Relaxed structures from a DFT study of Ti at the Σ7 (111) twist grain boundary in fcc Cu

They can include metastable forms and reference structures, such as a clean host or a free molecule. Learned potentials proposed many of the starting structures, and made any amorphous part.

A periodic cell (Cu272Ti), relaxed in r2SCAN with the first 42 atoms held:
273
Lattice="10.0342 5.7932 0 -10.0342 5.7932 0 0.9193 1.8469 27.0566" pbc="T T T"
Cu -2.649 2.04 0.041
Cu -4.966 2.892 0.038
Cu 1.723 2.892 0.038
Cu -0.711 3.716 0.015
Cu 5.978 3.716 0.015
Cu -7.898 6.226 0.034
Cu -1.209 6.226 0.034
Cu 5.481 6.226 0.034
Cu -5.994 7.833 0.041
Cu 0.696 7.833 0.041
Cu -1.621 8.685 0.038
Cu 2.634 9.509 0.015
Cu -0.296 1.278 0.087
Cu -3.052 4.601 0.088
Cu 3.637 4.601 0.088
Cu -5.489 5.315 0.107
Cu 1.201 5.315 0.107
Cu 7.89 5.315 0.107
Cu -3.64 7.071 0.087
Cu 3.049 7.071 0.087
Cu 0.293 10.394 0.088
Cu 1.228 2.668 24.914
Cu -2.705 5.989 24.91
Cu 3.984 5.988 24.91
Cu -4.551 7.746 24.891
Cu 2.138 7.746 24.891
Cu 8.828 7.746 24.891
Cu -2.117 8.461 24.914
Cu 4.572 8.461 24.914
Cu 0.64 11.782 24.91
Cu 3.565 3.552 24.982
Cu -0.69 4.374 24.962
Cu -5.063 5.232 24.956
Cu 1.626 5.232 24.956
Cu -6.964 6.836 24.963
Cu -0.274 6.836 24.963
Cu 6.415 6.836 24.963
Cu 0.22 9.345 24.982
Cu 6.91 9.345 24.982
Cu -4.034 10.167 24.962
Cu 2.655 10.167 24.962
Cu -1.718 11.024 24.956
Cu 2.636 1.785 2.119
Cu 0.253 2.631 2.11
Cu -2.136 3.435 2.107
Cu 4.554 3.434 2.108
Cu -4.518 4.266 2.134
Cu 2.171 4.264 2.131
Cu -6.938 5.097 2.114
Cu -0.247 5.096 2.115
Cu 6.442 5.097 2.114
Cu -9.314 5.941 2.128
Cu -2.623 5.942 2.131
Cu 4.067 5.942 2.128
Cu -5.019 6.749 2.134
Cu 1.67 6.749 2.13
Cu 8.36 6.75 2.131
Cu -0.71 7.579 2.118
Cu 5.981 7.58 2.118
Cu -3.092 8.424 2.111
Cu 3.598 8.425 2.109
Cu 1.208 9.228 2.107
Cu -1.175 10.058 2.134
Cu 1.204 1.511 4.178
Cu -1.182 2.338 4.177
Cu -3.568 3.163 4.182
Cu 3.121 3.16 4.181
Cu -5.963 3.997 4.18
Cu 0.728 3.994 4.179
Cu -1.666 4.819 4.179
Cu 5.024 4.818 4.178
Cu -4.052 5.648 4.192
Cu 2.638 5.647 4.183
Cu 9.325 5.649 4.188
Cu -6.445 6.471 4.186
Cu 0.244 6.473 4.181
Cu 6.936 6.473 4.182
Cu -2.141 7.308 4.184
Cu 4.55 7.309 4.176
Cu -4.527 8.131 4.182
Cu 2.161 8.132 4.173
Cu -0.227 8.955 4.182
Cu -2.62 9.789 4.184
Cu 1.676 10.612 4.178
Cu -0.23 1.233 6.243
Cu -2.613 2.059 6.244
Cu 1.681 2.878 6.237
Cu -0.705 3.715 6.24
Cu -3.095 4.541 6.248
Cu 3.593 4.538 6.239
Cu 1.205 5.368 6.24
Cu 7.893 5.37 6.249
Cu -7.877 6.194 6.244
Cu -1.186 6.197 6.244
Cu 5.505 6.198 6.236
Cu -3.573 7.027 6.25
Cu 3.116 7.026 6.231
Cu -5.962 7.848 6.248
Cu 0.726 7.852 6.24
Cu -1.665 8.68 6.247
Cu 5.029 8.681 6.239
Cu -4.054 9.508 6.247
Cu 2.635 9.509 6.236
Cu 0.243 10.335 6.242
Cu -5.484 5.369 6.251
Cu 0.244 2.608 8.307
Cu -2.135 3.438 8.307
Cu 4.545 3.434 8.313
Cu 2.155 4.24 8.284
Cu -4.528 4.259 8.309
Cu -6.918 5.092 8.307
Cu -0.224 5.093 8.306
Cu 6.462 5.096 8.308
Cu -2.617 5.919 8.307
Cu 4.074 5.918 8.283
Cu -5.003 6.748 8.318
Cu 1.683 6.748 8.291
Cu 8.376 6.747 8.313
Cu -7.396 7.566 8.312
Cu -0.706 7.573 8.31
Cu 5.993 7.575 8.298
Cu -3.101 8.406 8.313
Cu 3.591 8.408 8.288
Cu 1.193 9.238 8.296
Cu -1.189 10.053 8.313
Cu 0.722 11.713 8.302
Cu 2.632 5.589 10.289
Cu 4.557 7.307 10.315
Cu 2.14 8.151 10.327
Cu 1.195 1.505 10.363
Cu -1.188 2.336 10.385
Cu -3.567 3.15 10.373
Cu 3.112 3.138 10.386
Cu 0.727 3.979 10.373
Cu -1.645 4.821 10.363
Cu 5.036 4.821 10.36
Cu -4.046 5.623 10.37
Cu -6.423 6.467 10.38
Cu 0.275 6.471 10.378
Cu 6.956 6.47 10.383
Cu -2.149 7.302 10.363
Cu -4.535 8.134 10.391
Cu -0.237 8.938 10.387
Cu -2.622 9.784 10.377
Cu 4.072 9.783 10.369
Cu 1.69 10.613 10.362
Cu -0.704 11.417 10.369
Cu 3.057 6.949 12.22
Cu -3.025 4.502 12.413
Cu 3.657 4.517 12.413
Cu -7.865 6.239 12.391
Cu -1.169 6.257 12.393
Cu 5.486 6.275 12.406
Cu -3.617 6.969 12.409
Cu 9.765 6.962 12.411
Cu 4.992 8.687 12.443
Cu 0.316 10.289 12.417
Cu 1.641 2.878 12.461
Cu -0.677 3.734 12.454
Cu -5.464 5.345 12.46
Cu 1.238 5.334 12.459
Cu 7.91 5.343 12.468
Cu 0.748 7.848 12.494
Cu -5.967 7.857 12.481
Cu 7.426 7.855 12.478
Cu -1.705 8.678 12.452
Cu -4.028 9.533 12.456
Cu 2.669 9.489 12.462
Ti 3.594 7.427 14.507
Cu 2.624 2.358 14.604
Cu -1.71 3.251 14.597
Cu 0.692 4.064 14.575
Cu -3.669 4.954 14.636
Cu 1.135 6.541 14.603
Cu -5.495 6.604 14.591
Cu 7.868 6.585 14.597
Cu -0.722 8.167 14.597
Cu 6.012 8.214 14.597
Cu -5.084 9.048 14.588
Cu 1.555 9.074 14.607
Cu -2.633 9.842 14.573
Cu 4.028 9.92 14.577
Cu -0.339 10.763 14.636
Cu 0.262 1.635 14.656
Cu 3.025 4.893 14.653
Cu -1.264 5.66 14.663
Cu 5.509 5.654 14.678
Cu -3.083 7.426 14.652
Cu 2.098 11.47 14.672
Cu -0.277 2.988 16.682
Cu 2.107 3.787 16.681
Cu -2.198 4.62 16.697
Cu 4.496 4.629 16.692
Cu 0.216 5.448 16.682
Cu -6.467 5.467 16.682
Cu 6.926 5.456 16.689
Cu -4.09 6.3 16.69
Cu 2.594 6.29 16.69
Cu 9.295 6.299 16.695
Cu -8.382 7.114 16.703
Cu -1.691 7.107 16.695
Cu 5 7.109 16.691
Cu -5.999 7.945 16.681
Cu 0.693 7.937 16.675
Cu 7.383 7.938 16.686
Cu -3.618 8.789 16.672
Cu 3.067 8.792 16.674
Cu -1.224 9.586 16.667
Cu 5.455 9.584 16.663
Cu 1.15 10.428 16.706
Cu -3.14 3.529 18.75
Cu 5.947 4.363 18.746
Cu -5.041 5.188 18.744
Cu -0.263 6.839 18.748
Cu -4.564 7.678 18.743
Cu 2.124 7.674 18.744
Cu -2.178 8.498 18.741
Cu 4.509 8.5 18.742
Cu 0.21 9.32 18.749
Cu -1.692 10.978 18.75
Cu 1.163 2.707 18.751
Cu 3.553 3.532 18.75
Cu -0.747 4.361 18.75
Cu 1.644 5.181 18.759
Cu -2.657 6.015 18.751
Cu 4.035 6.016 18.753
Cu -6.951 6.844 18.753
Cu 6.432 6.84 18.762
Cu 8.811 7.672 18.75
Cu 2.6 10.164 18.759
Cu 0.692 11.81 18.759
Cu -1.7 3.258 20.814
Cu 0.691 4.089 20.819
Cu -3.607 4.914 20.817
Cu 3.083 4.915 20.817
Cu -1.222 5.739 20.814
Cu 5.468 5.738 20.814
Cu -5.522 6.574 20.81
Cu 1.166 6.574 20.81
Cu 7.858 6.571 20.819
Cu -3.132 7.399 20.804
Cu 3.557 7.399 20.807
Cu 10.246 7.399 20.809
Cu -7.436 8.227 20.817
Cu -0.747 8.226 20.814
Cu 5.942 8.226 20.815
Cu -5.044 9.051 20.813
Cu 1.646 9.051 20.813
Cu -2.65 9.883 20.809
Cu 4.04 9.885 20.809
Cu -0.261 10.707 20.818
Cu 2.125 11.536 20.822
Cu -0.249 2.995 22.867
Cu 2.135 3.827 22.889
Cu -2.166 4.629 22.888
Cu 4.524 4.629 22.887
Cu 0.215 5.475 22.877
Cu 6.904 5.473 22.877
Cu -4.092 6.304 22.864
Cu 2.596 6.304 22.865
Cu -8.388 7.114 22.872
Cu -1.699 7.113 22.868
Cu 4.991 7.112 22.869
Cu -6.011 7.957 22.884
Cu 0.678 7.956 22.882
Cu 7.367 7.957 22.883
Cu -3.593 8.788 22.862
Cu 3.097 8.789 22.863
Cu -1.211 9.619 22.89
Cu 5.478 9.619 22.889
Cu 1.179 10.421 22.887
Cu 3.561 11.268 22.877
Cu -0.747 12.097 22.868

A periodic cell (Cu272Ti), relaxed in r2SCAN with the first 42 atoms held:
273
Lattice="10.0342 5.7932 0 -10.0342 5.7932 0 0.9193 1.8469 27.0566" pbc="T T T"
Cu -2.649 2.04 0.041
Cu -4.966 2.892 0.038
Cu 1.723 2.892 0.038
Cu -0.711 3.716 0.015
Cu 5.978 3.716 0.015
Cu -7.898 6.226 0.034
Cu -1.209 6.226 0.034
Cu 5.481 6.226 0.034
Cu -5.994 7.833 0.041
Cu 0.696 7.833 0.041
Cu -1.621 8.685 0.038
Cu 2.634 9.509 0.015
Cu -0.296 1.278 0.087
Cu -3.052 4.601 0.088
Cu 3.637 4.601 0.088
Cu -5.489 5.315 0.107
Cu 1.201 5.315 0.107
Cu 7.89 5.315 0.107
Cu -3.64 7.071 0.087
Cu 3.049 7.071 0.087
Cu 0.293 10.394 0.088
Cu 1.228 2.668 24.914
Cu -2.705 5.989 24.91
Cu 3.984 5.988 24.91
Cu -4.551 7.746 24.891
Cu 2.138 7.746 24.891
Cu 8.828 7.746 24.891
Cu -2.117 8.461 24.914
Cu 4.572 8.461 24.914
Cu 0.64 11.782 24.91
Cu 3.565 3.552 24.982
Cu -0.69 4.374 24.962
Cu -5.063 5.232 24.956
Cu 1.626 5.232 24.956
Cu -6.964 6.836 24.963
Cu -0.274 6.836 24.963
Cu 6.415 6.836 24.963
Cu 0.22 9.345 24.982
Cu 6.91 9.345 24.982
Cu -4.034 10.167 24.962
Cu 2.655 10.167 24.962
Cu -1.718 11.024 24.956
Cu 2.635 1.786 2.119
Cu 0.253 2.632 2.11
Cu -2.135 3.435 2.108
Cu 4.553 3.435 2.109
Cu -4.518 4.266 2.131
Cu 2.171 4.265 2.134
Cu -6.937 5.098 2.115
Cu -0.247 5.096 2.115
Cu 6.441 5.097 2.114
Cu -9.313 5.943 2.13
Cu -2.623 5.942 2.129
Cu 4.066 5.941 2.13
Cu 1.67 6.75 2.131
Cu 8.36 6.749 2.132
Cu -5.019 6.751 2.132
Cu -0.71 7.579 2.117
Cu 5.98 7.578 2.117
Cu -3.091 8.424 2.109
Cu 3.597 8.426 2.107
Cu 1.21 9.229 2.108
Cu -1.174 10.059 2.132
Cu 1.204 1.516 4.182
Cu -1.182 2.338 4.179
Cu -3.571 3.159 4.178
Cu 3.119 3.161 4.184
Cu -5.961 3.996 4.177
Cu 0.727 3.994 4.183
Cu -1.665 4.818 4.178
Cu 5.022 4.818 4.18
Cu -4.051 5.649 4.187
Cu 2.637 5.648 4.188
Cu 9.327 5.648 4.188
Cu -6.444 6.474 4.183
Cu 0.245 6.473 4.182
Cu 6.934 6.472 4.183
Cu -2.14 7.308 4.179
Cu 4.547 7.311 4.176
Cu -4.527 8.132 4.178
Cu 2.162 8.131 4.179
Cu -0.225 8.955 4.18
Cu -2.62 9.788 4.178
Cu 1.678 10.614 4.178
Cu -0.229 1.233 6.244
Cu 1.682 2.886 6.248
Cu -0.707 3.714 6.244
Cu -3.097 4.534 6.234
Cu 3.591 4.54 6.246
Cu -5.482 5.371 6.245
Cu 1.204 5.369 6.247
Cu 7.894 5.37 6.244
Cu -7.875 6.199 6.243
Cu -1.185 6.196 6.24
Cu 5.498 6.2 6.232
Cu -3.573 7.027 6.242
Cu 3.115 7.027 6.245
Cu 7.417 7.849 6.244
Cu -5.961 7.852 6.247
Cu 0.728 7.851 6.242
Cu -1.663 8.68 6.239
Cu 5.026 8.68 6.243
Cu -4.053 9.508 6.242
Cu 2.642 9.512 6.233
Cu 0.248 10.334 6.242
Cu 0.245 2.609 8.309
Cu -2.143 3.43 8.306
Cu 4.549 3.437 8.314
Cu -4.527 4.258 8.304
Cu 2.157 4.259 8.31
Cu -6.909 5.098 8.301
Cu -0.227 5.094 8.309
Cu 6.454 5.103 8.289
Cu -2.621 5.907 8.284
Cu 4.067 5.919 8.3
Cu 8.375 6.744 8.311
Cu -4.999 6.752 8.314
Cu 1.682 6.75 8.313
Cu -7.394 7.574 8.309
Cu -0.705 7.571 8.299
Cu 5.98 7.571 8.304
Cu -3.1 8.405 8.302
Cu 3.589 8.408 8.304
Cu 1.215 9.232 8.291
Cu -1.184 10.053 8.299
Cu 0.727 11.711 8.303
Cu -1.657 4.803 10.349
Cu -2.149 7.287 10.34
Cu 1.709 10.615 10.347
Cu 1.194 1.505 10.358
Cu -1.192 2.331 10.383
Cu -3.581 3.141 10.379
Cu 3.111 3.143 10.379
Cu 0.723 3.988 10.375
Cu 5.029 4.825 10.359
Cu -4.048 5.619 10.357
Cu 2.634 5.626 10.359
Cu -6.414 6.475 10.375
Cu 0.263 6.479 10.385
Cu 6.946 6.476 10.37
Cu 4.534 7.304 10.354
Cu -4.523 8.137 10.398
Cu 2.16 8.135 10.383
Cu -0.215 8.945 10.357
Cu -2.631 9.792 10.351
Cu 4.076 9.783 10.37
Cu -0.71 11.411 10.367
Cu -3.042 4.498 12.408
Cu 3.617 4.506 12.402
Cu -1.187 6.191 12.375
Cu -7.838 6.273 12.387
Cu 5.506 6.261 12.389
Cu -3.641 6.942 12.411
Cu 3.087 6.953 12.401
Cu 9.771 6.963 12.403
Cu 0.366 10.326 12.39
Cu 1.637 2.884 12.454
Cu -0.681 3.696 12.453
Cu -5.485 5.327 12.458
Cu 1.211 5.34 12.466
Cu 7.895 5.391 12.465
Cu 0.745 7.839 12.498
Cu -5.954 7.868 12.481
Cu 7.41 7.874 12.482
Ti -1.692 8.691 12.506
Cu 4.98 8.676 12.454
Cu 2.664 9.509 12.455
Cu -4.063 9.57 12.467
Cu 0.258 1.626 14.649
Cu 2.622 2.384 14.598
Cu -1.746 3.254 14.592
Cu 0.682 4.068 14.571
Cu 3.026 4.949 14.637
Cu -3.669 4.958 14.635
Cu -5.516 6.575 14.587
Cu 1.188 6.568 14.603
Cu 7.869 6.587 14.602
Cu 3.609 7.43 14.645
Cu 5.972 8.188 14.6
Cu -5.097 9.043 14.597
Cu 1.604 9.035 14.599
Cu -2.681 9.885 14.617
Cu 4.03 9.865 14.572
Cu -0.348 10.706 14.61
Cu -1.246 5.682 14.662
Cu 5.45 5.681 14.669
Cu -3.083 7.443 14.656
Cu -0.691 8.152 14.696
Cu 2.092 11.457 14.655
Cu -0.276 2.992 16.67
Cu 2.114 3.794 16.665
Cu -2.196 4.625 16.693
Cu 4.5 4.624 16.695
Cu -6.472 5.456 16.669
Cu 0.222 5.458 16.676
Cu 6.907 5.471 16.7
Cu -4.097 6.296 16.693
Cu 2.607 6.298 16.69
Cu 9.291 6.295 16.683
Cu -8.386 7.107 16.689
Cu -1.702 7.104 16.721
Cu 4.997 7.115 16.695
Cu -6.003 7.937 16.677
Cu 0.712 7.933 16.725
Cu 7.38 7.942 16.683
Cu -3.625 8.784 16.69
Cu 3.073 8.786 16.674
Cu -1.232 9.591 16.691
Cu 5.459 9.59 16.666
Cu 1.146 10.417 16.69
Cu 1.165 2.706 18.738
Cu -3.138 3.53 18.749
Cu 3.552 3.529 18.748
Cu -0.744 4.361 18.745
Cu -5.047 5.184 18.745
Cu 1.651 5.186 18.744
Cu -6.956 6.839 18.745
Cu -4.569 7.672 18.748
Cu 8.813 7.675 18.744
Cu 4.511 8.5 18.744
Cu 2.6 10.154 18.745
Cu 5.947 4.363 18.754
Cu -2.661 6.011 18.759
Cu 4.037 6.014 18.753
Cu -0.264 6.838 18.759
Cu 6.424 6.848 18.76
Cu 2.135 7.672 18.762
Cu -2.181 8.5 18.757
Cu 0.209 9.322 18.759
Cu -1.695 10.983 18.751
Cu 0.689 11.808 18.751
Cu -1.7 3.259 20.813
Cu 0.695 4.09 20.807
Cu -3.61 4.913 20.817
Cu 3.083 4.913 20.818
Cu -1.222 5.737 20.815
Cu 5.469 5.739 20.815
Cu -5.526 6.572 20.808
Cu 1.166 6.572 20.812
Cu 7.857 6.574 20.812
Cu -3.134 7.398 20.811
Cu 3.562 7.397 20.813
Cu 10.246 7.399 20.804
Cu -7.437 8.226 20.812
Cu -0.747 8.226 20.822
Cu 5.941 8.229 20.819
Cu -5.044 9.051 20.814
Cu 1.646 9.051 20.817
Cu -2.649 9.885 20.816
Cu 4.038 9.883 20.812
Cu -0.262 10.708 20.819
Cu 2.123 11.531 20.813
Cu -0.248 2.996 22.862
Cu 2.134 3.825 22.889
Cu -2.167 4.629 22.887
Cu 4.524 4.628 22.888
Cu 0.215 5.473 22.876
Cu 6.905 5.476 22.878
Cu -4.095 6.303 22.865
Cu 2.596 6.303 22.865
Cu -8.388 7.113 22.867
Cu -1.699 7.112 22.871
Cu 4.993 7.112 22.872
Cu -6.012 7.957 22.881
Cu 0.679 7.956 22.885
Cu 7.368 7.957 22.882
Cu -3.593 8.789 22.865
Cu 3.097 8.789 22.864
Cu -1.21 9.62 22.892
Cu 5.478 9.62 22.891
Cu 1.179 10.422 22.888
Cu 3.56 11.268 22.877
Cu -0.747 12.098 22.864

A slab (Cu272Ti), relaxed in r2SCAN with the first 42 atoms held:
273
Lattice="10.0342 5.7932 0 -10.0342 5.7932 0 0 0 37.83" pbc="T T F"
Cu -1.196 1.985 16.758
Cu 1.238 2.7 16.771
Cu -3.12 3.577 16.845
Cu 3.57 3.576 16.845
Cu -7.377 4.401 16.824
Cu -0.688 4.401 16.824
Cu 6.002 4.401 16.824
Cu -5.055 5.263 16.818
Cu 1.634 5.263 16.818
Cu 8.324 5.262 16.818
Cu -9.389 6.02 16.764
Cu -2.7 6.02 16.764
Cu 3.989 6.02 16.764
Cu -6.956 6.858 16.823
Cu -0.267 6.858 16.823
Cu 6.422 6.858 16.823
Cu -4.541 7.778 16.758
Cu 2.148 7.778 16.758
Cu -2.107 8.493 16.771
Cu 4.583 8.493 16.771
Cu 0.225 9.37 16.845
Cu -6.488 5.548 18.933
Cu 0.201 5.548 18.933
Cu 6.891 5.547 18.933
Cu -1.233 1.346 19.019
Cu -3.642 2.269 18.954
Cu 3.047 2.269 18.954
Cu 0.613 3.101 19.006
Cu -1.733 3.868 18.957
Cu 4.956 3.868 18.957
Cu -4.057 4.72 18.957
Cu 2.633 4.72 18.957
Cu -8.827 6.426 19.011
Cu -2.138 6.426 19.011
Cu 4.552 6.426 19.011
Cu -4.577 7.139 19.019
Cu 2.112 7.139 19.019
Cu -0.297 8.062 18.954
Cu -2.732 8.894 19.006
Cu 3.957 8.894 19.006
Cu 1.612 9.661 18.957
Cu -0.712 10.513 18.957
Cu 0.217 1.64 6.51
Cu -4.083 2.468 6.511
Cu 2.606 2.468 6.511
Cu -1.694 3.296 6.511
Cu 4.995 3.296 6.511
Cu -5.995 4.123 6.512
Cu 0.695 4.123 6.511
Cu -3.605 4.951 6.511
Cu 3.084 4.951 6.511
Cu -7.906 5.778 6.511
Cu -1.216 5.778 6.511
Cu 5.473 5.778 6.512
Cu -5.517 6.606 6.511
Cu 1.172 6.606 6.511
Cu 7.862 6.606 6.511
Cu -3.128 7.434 6.51
Cu 3.562 7.434 6.51
Cu -0.739 8.261 6.511
Cu 1.65 9.089 6.511
Cu -2.65 9.917 6.511
Cu -0.261 10.744 6.511
Cu -0.739 0.535 8.552
Cu 1.65 1.363 8.553
Cu -2.651 2.19 8.554
Cu -0.261 3.018 8.553
Cu -4.561 3.846 8.554
Cu 2.128 3.846 8.554
Cu -2.172 4.672 8.554
Cu 4.517 4.672 8.554
Cu -6.473 5.501 8.555
Cu 0.216 5.501 8.554
Cu 6.906 5.501 8.555
Cu -4.084 6.328 8.552
Cu 2.606 6.328 8.553
Cu -1.695 7.156 8.552
Cu 4.995 7.156 8.553
Cu -5.996 7.983 8.554
Cu 0.694 7.984 8.554
Cu -3.606 8.811 8.553
Cu 3.083 8.811 8.553
Cu -1.216 9.639 8.554
Cu 1.173 10.466 8.554
Cu -1.215 1.912 10.608
Cu 1.175 2.741 10.609
Cu -3.126 3.567 10.612
Cu 3.563 3.567 10.612
Cu -7.426 4.394 10.611
Cu -0.736 4.394 10.61
Cu 5.953 4.394 10.611
Cu -5.036 5.224 10.611
Cu 1.653 5.224 10.61
Cu 8.342 5.224 10.611
Cu -9.337 6.05 10.609
Cu -2.648 6.05 10.609
Cu 4.042 6.05 10.608
Cu -6.95 6.878 10.611
Cu -0.261 6.878 10.611
Cu 6.429 6.878 10.611
Cu -4.56 7.706 10.608
Cu 2.129 7.705 10.608
Cu -2.17 8.534 10.608
Cu 4.519 8.534 10.609
Cu 0.219 9.361 10.612
Cu 0.222 1.641 12.667
Cu -4.081 2.471 12.677
Cu 2.608 2.471 12.677
Cu -1.69 3.293 12.675
Cu 4.999 3.293 12.676
Cu -5.985 4.127 12.673
Cu 0.704 4.127 12.673
Cu -3.598 4.952 12.677
Cu 3.091 4.952 12.676
Cu -7.902 5.775 12.673
Cu -1.212 5.774 12.672
Cu 5.477 5.775 12.673
Cu -5.517 6.609 12.672
Cu 1.173 6.609 12.672
Cu 7.862 6.609 12.673
Cu -3.123 7.435 12.667
Cu 3.566 7.434 12.666
Cu -0.737 8.264 12.677
Cu 1.655 9.087 12.676
Cu -2.64 9.92 12.673
Cu -0.254 10.745 12.676
Cu -0.741 0.545 14.724
Cu 1.657 1.352 14.726
Cu -2.657 2.195 14.746
Cu -0.239 3.027 14.724
Cu -4.546 3.859 14.749
Cu 2.144 3.859 14.749
Cu -2.158 4.661 14.746
Cu 4.532 4.661 14.746
Cu -6.466 5.505 14.738
Cu 0.223 5.505 14.738
Cu 6.913 5.505 14.738
Cu -4.087 6.338 14.724
Cu 2.603 6.337 14.724
Cu -1.688 7.145 14.726
Cu 5.001 7.145 14.726
Cu -6.002 7.988 14.746
Cu 0.688 7.988 14.745
Cu -3.584 8.82 14.724
Cu 3.105 8.82 14.724
Cu -1.201 9.652 14.749
Cu 1.187 10.454 14.745
Cu -3.146 3.61 21.038
Cu 3.544 3.611 21.042
Cu -5.526 4.455 21.029
Cu 1.162 4.454 21.032
Cu -7.917 5.259 21.031
Cu -1.226 5.258 21.031
Cu 5.462 5.257 21.031
Cu -6.029 6.922 21.034
Cu 0.66 6.921 21.034
Cu 7.351 6.92 21.035
Cu 0.2 9.405 21.041
Cu -2.183 10.247 21.032
Cu -0.266 0.297 21.054
Cu 1.63 1.974 21.054
Cu -0.767 2.779 21.052
Cu -3.611 6.091 21.056
Cu 3.078 6.09 21.054
Cu -1.714 7.767 21.053
Cu 4.974 7.768 21.05
Cu -4.112 8.573 21.053
Cu 2.577 8.572 21.054
Cu 0.197 1.678 23.115
Cu -2.196 2.503 23.109
Cu -4.581 3.339 23.109
Cu 2.109 3.338 23.11
Cu -6.964 4.163 23.097
Cu -0.277 4.159 23.104
Cu 6.412 4.16 23.104
Cu -2.665 4.981 23.101
Cu 4.023 4.986 23.109
Cu -5.059 5.819 23.106
Cu 1.63 5.819 23.107
Cu 8.32 5.819 23.106
Cu -7.45 6.643 23.105
Cu -0.761 6.642 23.105
Cu 5.924 6.644 23.097
Cu -3.147 7.473 23.115
Cu 3.541 7.472 23.115
Cu -5.54 8.297 23.11
Cu 1.148 8.296 23.109
Cu -1.236 9.132 23.111
Cu 0.679 10.779 23.108
Cu -1.237 1.396 25.179
Cu -3.628 2.226 25.171
Cu 3.063 2.229 25.175
Cu 0.675 3.053 25.177
Cu -1.712 3.878 25.172
Cu 4.977 3.883 25.176
Cu -4.102 4.711 25.172
Cu 2.584 4.711 25.176
Cu -6.492 5.541 25.171
Cu 0.194 5.538 25.174
Cu 6.881 5.543 25.16
Cu -8.881 6.362 25.177
Cu -2.196 6.356 25.163
Cu 4.494 6.364 25.175
Cu -4.581 7.195 25.179
Cu 2.103 7.193 25.179
Cu -0.284 8.019 25.175
Cu -2.671 8.849 25.178
Cu 4.018 8.85 25.173
Cu 1.638 9.676 25.161
Cu -0.758 10.504 25.176
Cu -0.285 0.289 27.25
Cu 1.627 1.946 27.241
Cu -0.762 2.772 27.241
Cu -3.153 3.602 27.233
Cu 3.538 3.605 27.24
Cu -5.539 4.432 27.234
Cu 1.146 4.431 27.24
Cu -7.924 5.259 27.237
Cu -1.242 5.253 27.237
Cu 5.445 5.264 27.238
Cu -3.63 6.082 27.239
Cu 3.056 6.089 27.241
Cu -6.016 6.917 27.241
Cu 0.667 6.917 27.25
Cu 7.356 6.917 27.237
Cu -1.722 7.731 27.237
Cu 4.97 7.744 27.235
Cu 2.587 8.572 27.239
Cu 0.203 9.399 27.235
Cu -2.204 10.232 27.236
Cu -4.103 8.571 27.252
Cu 0.202 1.669 29.305
Cu -2.2 2.519 29.296
Cu -4.585 3.325 29.295
Cu 2.105 3.323 29.306
Cu -6.974 4.144 29.299
Cu -0.28 4.128 29.3
Cu 6.373 4.17 29.312
Cu -2.68 4.983 29.299
Cu 3.995 4.987 29.3
Cu -5.081 5.792 29.297
Cu 1.623 5.798 29.305
Cu 8.325 5.847 29.311
Cu -7.434 6.649 29.3
Cu -0.761 6.595 29.312
Cu 5.934 6.638 29.299
Cu -3.191 7.451 29.313
Cu 3.56 7.453 29.297
Cu -5.545 8.297 29.305
Cu 1.178 8.26 29.311
Cu 0.704 10.792 29.311
Ti -1.239 9.117 29.422
Cu -1.234 1.411 31.346
Cu -3.625 2.22 31.341
Cu -1.719 3.88 31.346
Cu 4.956 3.873 31.348
Cu -4.108 4.704 31.342
Cu -6.498 5.526 31.347
Cu 0.206 5.514 31.348
Cu 6.888 5.525 31.339
Cu -8.876 6.374 31.348
Cu -2.192 6.363 31.34
Cu 4.5 6.356 31.346
Cu -4.602 7.18 31.347
Cu 2.12 7.17 31.346
Cu 4.016 8.838 31.342
Cu 1.622 9.666 31.339
Cu 3.059 2.218 31.357
Cu 0.673 3.05 31.357
Cu 2.587 4.699 31.356
Cu -0.268 7.996 31.468
Cu -2.692 8.836 31.469
Cu -0.754 10.516 31.468
